Relaxed surfaces of Y2CTe (R-3m)

Miller indices refer to the conventional cell with roughly a = 3.9 Å, c = 20.7 Å. A slab's termination, or an adsorbate's site, needn't be the most stable one. Unless it was free, the lattice is the bulk crystal's, which may come from another functional.

A (10-14) slab (6 C, 6 Te and 12 Y atoms), relaxed in r2SCAN:
24
Lattice="3.8537 0 0 0 8.2692 0 0 0 29.8288" pbc="T T F"
Te 1.927 2.27 7.491
Y 0 4.832 7.83
C 1.927 6.423 8.161
Y 0 8.155 8.179
Y 1.927 6.563 10.525
C 0 0.05 10.688
Te 0 4.099 10.69
Y 1.927 1.708 10.857
Y 0 0.127 13.252
C 1.927 1.809 13.5
Te 1.927 5.936 13.533
Y 0 3.509 13.753
Y 1.927 1.878 16.076
C 0 3.579 16.329
Te 0 7.721 16.296
Y 1.927 5.261 16.577
Y 0 3.68 18.972
Te 1.927 1.288 19.139
C 1.927 5.338 19.14
Y 0 7.094 19.304
Y 1.927 5.502 21.649
C 0 7.234 21.667
Y 1.927 0.555 21.999
Te 0 3.118 22.337

A (10-17) slab (14 C, 14 Te and 28 Y atoms), relaxed in r2SCAN:
56
Lattice="7.7074 0 0 -1.9268 10.4508 0 0 0 30.8803" pbc="T T F"
Te 0 6.5 7.349
Y 1.833 4.553 8.661
Y 5.874 4.557 8.663
C 3.85 3.017 9.056
Y 1.924 1.337 9.215
Y 5.782 1.346 9.23
C 0.002 2.952 9.151
Te 1.951 9.362 9.572
Te 5.755 9.364 9.566
Y -0.001 7.164 10.553
Y 3.855 7.232 10.776
C 1.928 5.507 10.991
C 5.778 5.507 10.988
Y 3.853 3.818 11.301
Y 0 3.772 11.374
Te 1.938 1.466 12.154
Te 5.769 1.477 12.17
Y 1.916 9.651 12.9
Y 5.791 9.659 12.898
C 3.855 7.971 13.123
C -0.002 7.991 13.181
Y 1.905 6.278 13.389
Y 5.801 6.283 13.399
Te 0 3.983 14.398
Te 3.853 3.994 14.373
Y 5.776 1.684 15.245
Y 1.931 1.701 15.262
C 3.867 -0.001 15.445
C 7.694 0.001 15.436
Y -0.005 8.75 15.618
Y 3.858 8.767 15.636
Te 1.927 6.467 16.482
Te 5.781 6.457 16.507
Y 0.022 4.173 17.491
Y 3.833 4.168 17.482
C 1.929 2.46 17.699
C 5.779 2.48 17.757
Y 0.011 0.8 17.98
Y 3.843 0.792 17.982
Te -0.011 8.984 18.726
Te 3.865 8.974 18.71
Y 1.927 6.678 19.507
Y 5.781 6.633 19.579
C -0.001 4.944 19.89
C 3.856 4.944 19.892
Y 5.779 3.219 20.104
Y 1.928 3.287 20.328
Te -0.024 1.089 21.308
Te 3.879 1.087 21.314
C 1.925 7.499 21.729
Y 0.003 9.114 21.665
Y 3.852 9.104 21.651
C 5.784 7.434 21.825
Y 0.094 5.898 22.219
Y 3.761 5.894 22.217
Te 1.927 3.95 23.532
